Computed properties of ScV2N2Cl (P-6m2)

This crystal was built from ScV2N2Br (P-6m2; itself a randomly generated crystal) by replacing Br by Cl.

How was it computed?
The geometry is from PBE (GPAW, 850 eV cutoff) under symmetry constraints. Values from the machine-learned potential PET-OMat-S follow a separate relaxation.

Computing times, on virtual CPUs of a shared server
Method | k-points | One run
PBE (GPAW) | 13×13×4 | 4.4 min on 2 CPUs
TPSS (VASP) | 13×13×4 | not given
PET-OMat-S | n/a | under 1 s on 1 CPU
One run is the wall time to compute the 6-atom cell from scratch, at fixed geometry with those k-points, plus any analysis of its bands, orbitals and charges, which differs between methods.

The density of states is a broadened average over interpolated bands, and can be 20% or more from the value at the Fermi level itself.

Where are the atoms?
data_ScV2N2Cl
_symmetry_space_group_name_H-M 'P-6m2'
_symmetry_Int_Tables_number 187
_cell_length_a 3.074
_cell_length_b 3.074
_cell_length_c 9.183
_cell_angle_alpha 90
_cell_angle_beta 90
_cell_angle_gamma 120
loop_
_atom_site_label
_atom_site_fract_x
_atom_site_fract_y
_atom_site_fract_z
N1 0.3333 0.6667 0.345
Sc1 0.6667 0.3333 0.5
V1 0 0 0.2438
Cl1 0 0 0

What is known of its stability?
At 0 K, PET-OMat-S finds almost no stiffness against one strain.

What does the calculation predict?
Property | Method and value
Formation energy (eV/atom) | PBE gives −1.033, PET-OMat-S gives −1.120
Volume per atom (Å³) | PBE gives 12.52, PET-OMat-S gives 12.59
Density of states at E_F (states/eV per atom) | PBE gives 0.75

It has no band gap in PBE, and the states at the Fermi level are mainly V d. Local-orbital optB88-vdW in the program SIESTA disagrees on the formation energy, giving −1.498 eV/atom.